Relaxed structures from a DFT study of these cases:
- the reaction [C5H7O2]* + Ru(EtCp)2 → EtCp* + [C5H7O2]Ru(EtCp)* (Ru(EtCp)2 = bis(ethylcyclopentadienyl)ruthenium) at a full inhibitor layer of acetylacetone (enol) (bound by Hacac + OH* → C5H7O2* + H2O; 3.6 per nm²) on amorphous Al2O3 with 7.2 OH per nm²
- the reaction O-H* + Ru(EtCp)2 → O-Ru(EtCp)* + EtCpH (Ru(EtCp)2 = bis(ethylcyclopentadienyl)ruthenium) at a full inhibitor layer of acetylacetone (enol) (bound by Hacac + OH* → C5H7O2* + H2O; 3.6 per nm²) on amorphous Al2O3 with 7.2 OH per nm²
- bis(ethylcyclopentadienyl)ruthenium adsorbed on a full inhibitor layer of acetylacetone (enol) (bound by Hacac + OH* → C5H7O2* + H2O; 3.6 per nm²) on amorphous Al2O3 with 7.2 OH per nm²
- the reaction [C5H7O2]* + Ru(EtCp)2 → EtCp* + [C5H7O2]Ru(EtCp)* (Ru(EtCp)2 = bis(ethylcyclopentadienyl)ruthenium) at a full inhibitor layer of acetylacetone (enol) (bound by Hacac + OH* → C5H7O2* + H2O; 3.6 per nm²), less one molecule per cell, on amorphous Al2O3 with 7.2 OH per nm²
- the reaction O-H* + Ru(EtCp)2 → O-Ru(EtCp)* + EtCpH (Ru(EtCp)2 = bis(ethylcyclopentadienyl)ruthenium) at a full inhibitor layer of acetylacetone (enol) (bound by Hacac + OH* → C5H7O2* + H2O; 3.6 per nm²), less one molecule per cell, on amorphous Al2O3 with 7.2 OH per nm²
- bis(ethylcyclopentadienyl)ruthenium adsorbed on a full inhibitor layer of acetylacetone (enol) (bound by Hacac + OH* → C5H7O2* + H2O; 3.6 per nm²), less one molecule per cell, on amorphous Al2O3 with 7.2 OH per nm²

They can include metastable forms and reference structures, such as a clean host or a free molecule. Learned potentials proposed many of the starting structures, and made any amorphous part.

A slab (Al36C29H50O64Ru), relaxed in r2SCAN+rVV10 with the first 52 atoms held:
180
Lattice="10.3634 0 0 -0.0736 10.699 0 0 0 32.5" pbc="T T F"
H 0.559 4.656 6
H 9.607 0.713 6.199
H 5.632 10.403 6.731
O 0.467 5.129 6.829
O 9.748 10.666 6.761
H 9.216 6.821 7.071
O 5.081 10.394 7.52
H 5.85 3.325 7.611
H 1.074 0.032 7.696
O 8.667 6.339 7.703
O 9.895 2.857 7.856
O 7.309 9.059 7.923
O 7.394 1.112 8.008
O 5.21 2.731 8.013
O 2.407 3.369 8.13
Al 9.449 4.684 8.081
Al 1.776 5.05 8.104
O 2.843 6.349 8.106
Al 8.641 10.293 8.097
O 1.708 0.529 8.281
Al 1.059 2.227 8.485
Al 5.694 1.061 8.626
O 7.882 4.029 8.639
O 9.609 8.793 8.656
Al 8.473 2.212 8.85
Al 5.698 9.097 8.78
Al 8.071 7.672 8.858
O 3.776 9.044 9.201
Al 3.864 3.176 9.336
O 0.419 4.942 9.326
O 9.387 0.712 9.424
Al 3.141 7.388 9.432
O 4.031 1.361 9.509
O 6.329 7.542 9.528
Al 2.936 10.63 9.5
O 5.972 10.427 9.972
Al 6.879 4.149 10.114
O 0.801 2.328 10.245
O 5.134 4.168 10.174
Al 10.305 8.272 10.16
O 1.593 7.613 10.329
O 9.011 7.104 10.36
O 7.605 2.534 10.503
O 2.728 4.054 10.619
Al 0.226 0.58 10.739
O 4.096 6.629 10.674
Al 0.954 4.024 10.781
O 1.936 10.629 10.955
O 7.274 5.504 11.122
Al 5.875 6.843 11.183
O 9.971 9.604 11.252
Al 4.009 4.947 11.604
Al 5.9 10.115 11.64
Al 8.884 5.952 11.721
O 10.024 4.573 11.917
Al 8.026 1.83 12.084
Al 2.002 7.262 12.068
O 9.713 1.265 12.226
O 6.427 8.445 12.194
O 4.391 10.481 12.501
O 6.835 0.622 12.56
O 2.496 5.648 12.551
O 5.23 5.986 12.618
O 0.265 7.399 12.614
O 4.557 3.534 12.725
Al 2.545 10.395 12.687
Al 10.097 9.104 12.893
O 2.713 8.538 13.067
O 7.734 3.164 13.191
O 2.351 1.37 13.378
O 8.615 5.923 13.592
O 0.835 10.227 13.578
Al 6.058 3.287 13.747
Al 0.321 1.197 13.766
Al 3.527 2.568 13.805
Al 9.58 4.312 13.779
Al 7.124 8.449 13.877
Al 5.386 0.209 14.011
O 0.357 2.956 14.039
O 8.878 8.527 14.013
Al 2.307 5.319 14.278
Al 5.172 6.111 14.321
Al 10.014 6.99 14.386
O 5.084 1.879 14.473
H 1.201 3.244 14.494
O 0.591 5.487 14.494
O 6.705 9.967 14.698
O 2.731 3.743 14.801
O 6.535 7.116 14.842
O 6.047 4.655 14.856
O 3.519 6.555 14.867
Al 2.883 8.308 14.932
O 3.994 9.887 14.943
O 9.362 1.024 15.079
O 0.997 8.077 15.14
Al 7.572 5.57 15.337
O 8.735 4.145 15.444
H 0.613 8.83 15.612
Al 7.947 0.053 15.801
H 4.119 9.902 15.907
O 7.349 1.766 16.036
Al 9.043 2.548 16.108
O 9.131 6.637 16.082
O 0.496 2.546 16.636
H 6.646 1.968 16.655
H 1.026 5.164 16.831
O 3.066 8.451 16.75
O 9.134 9.806 16.785
H 2.992 2.939 16.998
H 1.326 6.889 16.988
O 6.832 5.701 17.087
H 3.593 7.718 17.08
C 9.643 6.22 17.218
O 6.601 10.327 17.231
H 2.773 1.223 17.276
C 0.746 6.062 17.394
C 2.565 2.214 17.696
C 1.084 2.401 17.75
H 0.84 8.832 17.854
O 8.638 2.649 17.975
C 9.176 9.519 18.038
C 7.44 5.751 18.19
C 8.831 5.887 18.285
H 0.978 5.909 18.448
C 6.786 9.855 18.391
C 0.172 9.272 18.596
H 3.026 2.283 18.681
H 4.769 9.26 18.685
C 8.054 9.488 18.863
H 0.599 10.249 18.853
C 0.392 2.388 18.972
C 9.369 2.509 19.012
H 2.37 7.748 19.085
H 9.308 5.68 19.231
C 5.572 9.729 19.258
H 5.986 4.75 19.382
C 6.604 5.65 19.426
H 5.289 0.031 19.525
H 5.921 6.504 19.451
H 0.155 8.666 19.501
H 0.945 2.258 19.891
H 8.169 9.166 19.889
H 3.587 5.587 20.14
C 2.786 7.673 20.077
H 5.757 9.166 20.172
H 7.932 1.628 20.295
C 8.634 2.465 20.318
H 7.204 5.65 20.335
H 8.047 3.378 20.436
C 3.449 6.538 20.633
H 9.372 7.185 20.805
H 2.401 9.703 20.932
H 0.111 4.734 21.043
C 2.819 8.714 21.05
H 9.302 2.351 21.171
C 9.929 6.82 21.655
C 0.144 5.519 21.785
H 2.556 3.701 21.862
C 3.914 6.872 21.947
Ru 1.732 7.014 21.882
H 1.09 2.756 22.113
C 3.513 8.226 22.198
H 5.783 6.036 22.5
C 1.936 3.22 22.622
H 4.42 4.961 22.714
C 4.739 6 22.84
C 10.213 7.55 22.848
H 2.514 2.423 23.092
C 0.787 5.433 23.063
H 9.912 8.565 23.057
H 3.703 8.781 23.104
C 1.461 4.234 23.655
C 0.602 6.697 23.712
H 0.764 3.744 24.346
H 2.304 4.568 24.265
C 4.682 6.391 24.311
H 5.127 7.374 24.475
H 3.648 6.433 24.659
H 0.962 6.952 24.698
H 5.227 5.676 24.927

A slab (Al36C29H50O64Ru), relaxed in r2SCAN+rVV10 with the first 52 atoms held:
180
Lattice="10.3634 0 0 -0.0736 10.699 0 0 0 32.5" pbc="T T F"
H 0.559 4.656 6
H 9.607 0.713 6.199
H 5.632 10.403 6.731
O 0.467 5.129 6.829
O 9.748 10.666 6.761
H 9.216 6.821 7.071
O 5.081 10.394 7.52
H 5.85 3.325 7.611
H 1.074 0.032 7.696
O 8.667 6.339 7.703
O 9.895 2.857 7.856
O 7.309 9.059 7.923
O 7.394 1.112 8.008
O 5.21 2.731 8.013
O 2.407 3.369 8.13
Al 9.449 4.684 8.081
Al 1.776 5.05 8.104
O 2.843 6.349 8.106
Al 8.641 10.293 8.097
O 1.708 0.529 8.281
Al 1.059 2.227 8.485
Al 5.694 1.061 8.626
O 7.882 4.029 8.639
O 9.609 8.793 8.656
Al 8.473 2.212 8.85
Al 5.698 9.097 8.78
Al 8.071 7.672 8.858
O 3.776 9.044 9.201
Al 3.864 3.176 9.336
O 0.419 4.942 9.326
O 9.387 0.712 9.424
Al 3.141 7.388 9.432
O 4.031 1.361 9.509
O 6.329 7.542 9.528
Al 2.936 10.63 9.5
O 5.972 10.427 9.972
Al 6.879 4.149 10.114
O 0.801 2.328 10.245
O 5.134 4.168 10.174
Al 10.305 8.272 10.16
O 1.593 7.613 10.329
O 9.011 7.104 10.36
O 7.605 2.534 10.503
O 2.728 4.054 10.619
Al 0.226 0.58 10.739
O 4.096 6.629 10.674
Al 0.954 4.024 10.781
O 1.936 10.629 10.955
O 7.274 5.504 11.122
Al 5.875 6.843 11.183
O 9.971 9.604 11.252
Al 4.009 4.947 11.604
Al 5.901 10.115 11.64
Al 8.884 5.951 11.721
O 10.024 4.573 11.917
Al 8.028 1.83 12.083
Al 2.003 7.263 12.069
O 9.714 1.264 12.227
O 6.428 8.445 12.194
O 4.391 10.481 12.503
O 6.836 0.623 12.559
O 2.497 5.648 12.552
O 5.229 5.988 12.619
O 0.267 7.401 12.614
O 4.556 3.533 12.724
Al 2.546 10.393 12.687
Al 10.097 9.104 12.893
O 2.718 8.537 13.069
O 7.734 3.164 13.188
O 2.35 1.369 13.379
O 8.615 5.923 13.59
O 0.837 10.225 13.577
Al 6.059 3.284 13.746
Al 0.328 1.198 13.764
Al 3.526 2.568 13.805
Al 9.583 4.313 13.779
Al 7.125 8.446 13.877
Al 5.388 0.209 14.011
O 0.36 2.956 14.037
O 8.88 8.526 14.014
Al 2.306 5.317 14.279
Al 5.171 6.109 14.323
Al 10.015 6.991 14.386
O 5.08 1.878 14.471
H 1.202 3.245 14.496
O 0.591 5.487 14.493
O 6.709 9.966 14.694
O 2.731 3.743 14.803
O 6.536 7.114 14.844
O 6.047 4.653 14.852
O 3.518 6.553 14.872
Al 2.891 8.308 14.935
O 4.001 9.885 14.949
O 9.376 1.023 15.086
O 1.002 8.074 15.141
Al 7.571 5.567 15.335
O 8.737 4.144 15.443
H 0.622 8.837 15.6
Al 7.951 0.06 15.795
H 4.15 9.887 15.909
O 7.344 1.776 15.997
Al 9.044 2.547 16.104
O 9.132 6.633 16.08
H 6.637 1.974 16.613
O 0.496 2.581 16.643
O 3.087 8.46 16.753
O 9.134 9.804 16.779
H 1.034 5.119 16.861
H 1.327 6.853 16.94
H 2.991 2.868 17.009
O 6.838 5.674 17.084
H 3.444 7.646 17.115
H 2.759 1.142 17.214
C 9.649 6.193 17.206
O 6.602 10.352 17.22
C 0.753 6.042 17.381
C 2.557 2.117 17.674
C 1.076 2.306 17.737
H 0.828 8.769 17.825
O 8.633 2.566 17.973
C 9.131 9.384 17.993
C 7.457 5.682 18.182
C 8.847 5.829 18.268
C 6.741 9.731 18.316
H 0.983 5.937 18.442
H 4.709 9.149 18.498
C 0.11 9.096 18.578
H 3.018 2.136 18.662
C 7.982 9.265 18.768
C 0.376 2.159 18.945
C 9.354 2.301 18.993
H 0.488 10.043 18.979
C 5.503 9.549 19.137
H 3.035 5.219 19.242
H 9.332 5.608 19.206
H 6.063 4.577 19.341
C 6.637 5.503 19.418
H 2.498 7.851 19.43
H 0.067 8.379 19.398
H 5.907 6.314 19.474
H 5.159 10.526 19.491
H 0.92 1.923 19.85
H 8.055 8.817 19.75
H 5.665 8.894 19.992
C 3.242 5.848 20.095
H 7.943 1.269 20.187
C 2.959 7.247 20.199
C 8.613 2.128 20.285
H 7.239 5.497 20.326
H 2.554 10.116 20.271
H 7.99 3.006 20.471
H 10.2 4.391 20.715
H 9.572 7.021 20.946
H 9.281 1.967 21.13
C 3.872 5.434 21.309
C 2.338 10.002 21.336
H 1.337 9.576 21.429
H 4.22 4.437 21.534
C 3.406 7.707 21.482
C 0.04 5.03 21.562
C 10.089 6.42 21.68
H 2.408 0.299 21.784
Ru 1.885 6.161 21.764
H 4.364 9.556 21.895
C 3.369 9.108 22.012
H 1.423 2.726 22.109
C 3.974 6.578 22.161
C 0.711 4.609 22.755
C 0.206 6.871 22.948
C 1.148 3.208 23.053
H 3.182 9.068 23.09
H 4.401 6.597 23.154
H 0.125 7.874 23.34
H 0.289 2.646 23.442
C 0.811 5.756 23.61
H 3.16 3.682 23.692
C 2.302 3.106 24.043
H 2.611 2.068 24.175
H 1.275 5.779 24.585
H 2.019 3.492 25.023

A slab (Al36C15H32O64), relaxed in r2SCAN+rVV10 with the first 52 atoms held:
147
Lattice="10.3634 0 0 -0.0736 10.699 0 0 0 30" pbc="T T F"
H 0.559 4.656 6
H 9.607 0.713 6.199
H 5.632 10.403 6.731
O 0.467 5.129 6.829
O 9.748 10.666 6.761
H 9.216 6.821 7.071
O 5.081 10.394 7.52
H 5.85 3.325 7.611
H 1.074 0.032 7.696
O 8.667 6.339 7.703
O 9.895 2.857 7.856
O 7.309 9.059 7.923
O 7.394 1.112 8.008
O 5.21 2.731 8.013
O 2.407 3.369 8.13
Al 9.449 4.684 8.081
Al 1.776 5.05 8.104
O 2.843 6.349 8.106
Al 8.641 10.293 8.097
O 1.708 0.529 8.281
Al 1.059 2.227 8.485
Al 5.694 1.061 8.626
O 7.882 4.029 8.639
O 9.609 8.793 8.656
Al 8.473 2.212 8.85
Al 5.698 9.097 8.78
Al 8.071 7.672 8.858
O 3.776 9.044 9.201
Al 3.864 3.176 9.336
O 0.419 4.942 9.326
O 9.387 0.712 9.424
Al 3.141 7.388 9.432
O 4.031 1.361 9.509
O 6.329 7.542 9.528
Al 2.936 10.63 9.5
O 5.972 10.427 9.972
Al 6.879 4.149 10.114
O 0.801 2.328 10.245
O 5.134 4.168 10.174
Al 10.305 8.272 10.16
O 1.593 7.613 10.329
O 9.011 7.104 10.36
O 7.605 2.534 10.503
O 2.728 4.054 10.619
Al 0.226 0.58 10.739
O 4.096 6.629 10.674
Al 0.954 4.024 10.781
O 1.936 10.629 10.955
O 7.274 5.504 11.122
Al 5.875 6.843 11.183
O 9.971 9.604 11.252
Al 4.009 4.947 11.604
Al 5.9 10.113 11.639
Al 8.884 5.951 11.722
O 10.027 4.575 11.918
Al 8.027 1.829 12.084
Al 2.003 7.264 12.07
O 9.714 1.264 12.224
O 6.43 8.445 12.194
O 4.392 10.483 12.499
O 6.835 0.62 12.557
O 2.497 5.65 12.553
O 5.229 5.988 12.619
O 0.268 7.4 12.616
O 4.555 3.533 12.721
Al 2.548 10.396 12.686
Al 10.098 9.104 12.894
O 2.718 8.54 13.068
O 7.73 3.162 13.188
O 2.355 1.367 13.381
O 8.618 5.921 13.593
O 0.837 10.225 13.579
Al 6.057 3.29 13.74
Al 0.321 1.196 13.766
Al 3.531 2.566 13.806
Al 9.592 4.316 13.782
Al 7.128 8.451 13.878
Al 5.397 0.213 14.005
O 0.364 2.955 14.031
O 8.884 8.525 14.018
Al 2.309 5.319 14.28
Al 5.172 6.115 14.323
Al 10.016 6.992 14.389
O 5.091 1.881 14.47
H 1.209 3.24 14.487
O 0.593 5.488 14.501
O 6.718 9.973 14.693
O 2.733 3.743 14.799
O 6.048 4.656 14.849
O 6.539 7.117 14.839
O 3.518 6.556 14.873
Al 2.897 8.315 14.933
O 4.019 9.882 14.941
O 9.357 1.021 15.07
O 1.003 8.068 15.142
Al 7.574 5.565 15.33
O 8.743 4.142 15.442
H 0.634 8.823 15.62
Al 7.952 0.055 15.809
H 4.179 9.88 15.9
O 7.366 1.765 16.072
Al 9.059 2.546 16.109
O 9.118 6.636 16.086
O 0.517 2.502 16.606
H 6.67 1.968 16.699
O 3.084 8.499 16.74
O 9.14 9.836 16.825
H 3.037 2.787 16.941
H 0.998 5.178 16.862
H 1.283 6.908 16.985
O 6.823 5.688 17.073
H 2.736 1.074 17.176
C 9.615 6.241 17.237
H 3.306 7.664 17.156
O 6.582 10.313 17.212
C 0.717 6.084 17.413
C 2.586 2.063 17.624
C 1.119 2.323 17.709
H 0.846 8.889 17.908
O 8.688 2.686 17.979
C 9.137 9.474 18.059
C 7.406 5.768 18.186
C 8.793 5.932 18.305
C 6.736 9.79 18.354
H 0.961 5.95 18.465
H 3.068 2.084 18.601
H 4.718 9.169 18.568
C 0.114 9.19 18.658
C 7.989 9.395 18.842
C 0.449 2.348 18.942
C 9.434 2.534 19.004
H 0.48 10.124 19.099
C 5.496 9.636 19.18
H 9.257 5.765 19.267
H 5.749 6.397 19.337
H 6.048 4.668 19.394
C 6.538 5.645 19.4
H 5.123 10.628 19.449
H 0.053 8.446 19.452
H 8.072 9.01 19.849
H 1.009 2.208 19.855
H 5.668 9.064 20.091
C 8.725 2.535 20.325
H 7.092 5.776 20.328
H 8.073 1.658 20.371
H 8.085 3.416 20.393
H 9.414 2.512 21.167

A slab (Al36C15H32O64), relaxed in r2SCAN+rVV10 with the first 52 atoms held:
147
Lattice="10.3634 0 0 -0.0736 10.699 0 0 0 30" pbc="T T F"
H 0.559 4.656 6
H 9.607 0.713 6.199
H 5.632 10.403 6.731
O 0.467 5.129 6.829
O 9.748 10.666 6.761
H 9.216 6.821 7.071
O 5.081 10.394 7.52
H 5.85 3.325 7.611
H 1.074 0.032 7.696
O 8.667 6.339 7.703
O 9.895 2.857 7.856
O 7.309 9.059 7.923
O 7.394 1.112 8.008
O 5.21 2.731 8.013
O 2.407 3.369 8.13
Al 9.449 4.684 8.081
Al 1.776 5.05 8.104
O 2.843 6.349 8.106
Al 8.641 10.293 8.097
O 1.708 0.529 8.281
Al 1.059 2.227 8.485
Al 5.694 1.061 8.626
O 7.882 4.029 8.639
O 9.609 8.793 8.656
Al 8.473 2.212 8.85
Al 5.698 9.097 8.78
Al 8.071 7.672 8.858
O 3.776 9.044 9.201
Al 3.864 3.176 9.336
O 0.419 4.942 9.326
O 9.387 0.712 9.424
Al 3.141 7.388 9.432
O 4.031 1.361 9.509
O 6.329 7.542 9.528
Al 2.936 10.63 9.5
O 5.972 10.427 9.972
Al 6.879 4.149 10.114
O 0.801 2.328 10.245
O 5.134 4.168 10.174
Al 10.305 8.272 10.16
O 1.593 7.613 10.329
O 9.011 7.104 10.36
O 7.605 2.534 10.503
O 2.728 4.054 10.619
Al 0.226 0.58 10.739
O 4.096 6.629 10.674
Al 0.954 4.024 10.781
O 1.936 10.629 10.955
O 7.274 5.504 11.122
Al 5.875 6.843 11.183
O 9.971 9.604 11.252
Al 4.009 4.947 11.604
Al 8.872 5.956 11.732
Al 5.99 10.139 11.673
O 10.047 4.603 11.957
Al 8.108 1.804 12.051
Al 1.945 7.243 12.052
O 9.828 1.335 12.212
O 6.396 8.391 12.181
O 7.274 0.359 12.454
O 4.47 10.538 12.521
O 2.458 5.638 12.557
O 5.221 5.952 12.607
O 4.527 3.515 12.732
O 0.218 7.456 12.678
Al 2.595 10.358 12.742
Al 9.997 9.168 12.885
O 2.729 8.492 12.971
O 7.664 3.065 13.188
O 2.307 1.387 13.336
O 8.636 5.954 13.627
O 0.809 10.196 13.622
Al 0.416 1.238 13.727
Al 6.021 3.221 13.743
Al 3.494 2.564 13.802
Al 9.668 4.38 13.835
Al 7.036 8.445 13.855
O 0.391 2.993 14.098
O 8.801 8.659 14.082
Al 5.004 0.07 14.254
Al 2.311 5.33 14.285
Al 5.169 6.063 14.301
Al 10.03 7.063 14.448
O 5.026 1.827 14.487
H 1.237 3.266 14.564
O 0.612 5.554 14.583
O 6.462 9.93 14.681
O 2.735 3.756 14.82
O 6.042 4.613 14.843
O 6.509 7.089 14.823
Al 2.905 8.335 14.823
O 3.526 6.562 14.863
O 3.51 9.979 14.861
O 9.387 1.016 14.99
H 0.838 9.103 14.995
O 1.073 8.166 15.202
Al 7.562 5.547 15.313
Al 7.957 0.039 15.392
O 8.727 4.125 15.43
O 7.357 1.601 16.068
Al 9.005 2.506 16.095
O 9.083 6.689 16.084
H 6.604 1.75 16.641
O 0.437 2.403 16.659
O 3.49 8.273 16.774
O 8.324 9.766 16.817
H 3.951 7.437 16.91
H 2.932 3.103 17.024
H 1.042 5.637 17.011
O 6.776 5.717 17.049
H 4.153 8.998 16.968
H 1.109 7.375 17.195
C 9.52 6.483 17.3
H 2.751 1.409 17.398
O 5.491 9.909 17.411
C 0.618 6.479 17.57
C 2.508 2.414 17.761
C 1.025 2.584 17.772
O 8.566 2.791 17.927
C 8.381 9.864 18.099
C 7.279 6.002 18.166
H 10.35 0.085 18.32
C 8.648 6.251 18.347
H -0.029 9.037 18.252
H 0.811 6.34 18.632
C 5.913 9.894 18.583
H 2.951 2.57 18.744
C 9.77 9.876 18.661
C 0.327 2.888 18.947
C 9.296 2.932 18.962
C 7.29 9.931 18.951
H 5.706 6.947 19.2
H 5.676 5.189 19.318
C 6.334 6.06 19.328
H 9.051 6.251 19.35
H 4.057 9.217 19.42
H 9.788 9.843 19.749
C 4.897 9.852 19.708
H 4.571 0.162 19.848
H 0.871 3.008 19.873
H 7.512 9.951 20.01
H 7.782 3.846 20.148
C 8.556 3.087 20.257
H 6.848 6.143 20.283
H 8.049 2.143 20.475
H 5.317 9.514 20.654
H 9.214 3.34 21.086

A slab (Al36C15H32O64), relaxed in r2SCAN+rVV10 with the first 52 atoms held:
147
Lattice="10.3634 0 0 -0.0736 10.699 0 0 0 30" pbc="T T F"
H 0.559 4.656 6
H 9.607 0.713 6.199
H 5.632 10.403 6.731
O 0.467 5.129 6.829
O 9.748 10.666 6.761
H 9.216 6.821 7.071
O 5.081 10.394 7.52
H 5.85 3.325 7.611
H 1.074 0.032 7.696
O 8.667 6.339 7.703
O 9.895 2.857 7.856
O 7.309 9.059 7.923
O 7.394 1.112 8.008
O 5.21 2.731 8.013
O 2.407 3.369 8.13
Al 9.449 4.684 8.081
Al 1.776 5.05 8.104
O 2.843 6.349 8.106
Al 8.641 10.293 8.097
O 1.708 0.529 8.281
Al 1.059 2.227 8.485
Al 5.694 1.061 8.626
O 7.882 4.029 8.639
O 9.609 8.793 8.656
Al 8.473 2.212 8.85
Al 5.698 9.097 8.78
Al 8.071 7.672 8.858
O 3.776 9.044 9.201
Al 3.864 3.176 9.336
O 0.419 4.942 9.326
O 9.387 0.712 9.424
Al 3.141 7.388 9.432
O 4.031 1.361 9.509
O 6.329 7.542 9.528
Al 2.936 10.63 9.5
O 5.972 10.427 9.972
Al 6.879 4.149 10.114
O 0.801 2.328 10.245
O 5.134 4.168 10.174
Al 10.305 8.272 10.16
O 1.593 7.613 10.329
O 9.011 7.104 10.36
O 7.605 2.534 10.503
O 2.728 4.054 10.619
Al 0.226 0.58 10.739
O 4.096 6.629 10.674
Al 0.954 4.024 10.781
O 1.936 10.629 10.955
O 7.274 5.504 11.122
Al 5.875 6.843 11.183
O 9.971 9.604 11.252
Al 4.009 4.947 11.604
Al 8.873 5.957 11.733
Al 5.99 10.139 11.673
O 10.049 4.604 11.958
Al 8.108 1.804 12.051
Al 1.945 7.242 12.053
O 9.829 1.336 12.213
O 6.395 8.39 12.18
O 7.276 0.358 12.454
O 4.471 10.54 12.519
O 2.458 5.638 12.558
O 5.221 5.951 12.607
O 4.526 3.514 12.732
O 0.218 7.457 12.679
Al 2.596 10.358 12.743
Al 9.998 9.168 12.885
O 2.73 8.492 12.971
O 7.664 3.064 13.188
O 2.308 1.387 13.338
O 8.637 5.955 13.627
O 0.81 10.196 13.621
Al 0.416 1.238 13.729
Al 6.021 3.222 13.741
Al 3.495 2.564 13.804
Al 9.671 4.382 13.836
Al 7.035 8.445 13.853
O 0.391 2.992 14.103
O 8.8 8.664 14.082
Al 5.004 0.07 14.253
Al 2.312 5.33 14.287
Al 5.168 6.063 14.302
Al 10.031 7.064 14.45
O 5.027 1.828 14.488
H 1.237 3.265 14.569
O 0.613 5.554 14.587
O 6.461 9.929 14.68
O 2.736 3.756 14.823
O 6.042 4.612 14.841
O 6.508 7.089 14.821
Al 2.907 8.335 14.824
O 3.526 6.562 14.865
O 3.51 9.98 14.858
O 9.393 1.013 14.993
H 0.839 9.102 14.996
O 1.074 8.165 15.201
Al 7.563 5.548 15.311
Al 7.962 0.032 15.387
O 8.727 4.126 15.429
O 7.361 1.594 16.064
Al 9.004 2.507 16.094
O 9.078 6.695 16.081
H 6.598 1.754 16.62
O 0.433 2.403 16.668
O 3.489 8.278 16.774
O 8.316 9.757 16.818
H 3.944 7.44 16.919
H 2.925 3.096 17.03
H 1.057 5.744 17.009
O 6.77 5.717 17.045
H 4.154 8.999 16.971
H 1.065 7.474 17.247
C 9.504 6.521 17.305
H 2.741 1.411 17.446
O 5.495 9.913 17.41
C 0.599 6.552 17.589
C 2.498 2.425 17.782
C 1.015 2.595 17.783
O 8.556 2.807 17.921
C 8.382 9.956 18.09
H 0.01 10.689 18.056
C 7.261 6.027 18.16
C 8.626 6.294 18.348
H 10.231 9.006 18.52
H 0.784 6.387 18.648
C 5.917 10.013 18.577
C 9.774 9.99 18.645
H 2.937 2.604 18.762
C 7.296 10.089 18.937
C 0.31 2.909 18.952
C 9.28 2.952 18.959
H 5.697 7 19.18
H 5.631 5.241 19.295
C 6.305 6.099 19.313
H 9.021 6.314 19.353
H 3.98 9.601 19.41
C 4.91 10.084 19.708
H 9.805 10.271 19.696
H 4.76 0.438 19.906
H 0.85 3.039 19.879
H 7.519 10.206 19.991
H 7.822 3.943 20.15
C 8.531 3.121 20.247
H 6.81 6.171 20.274
H 7.946 2.215 20.425
H 5.286 9.646 20.633
H 9.191 3.3 21.095
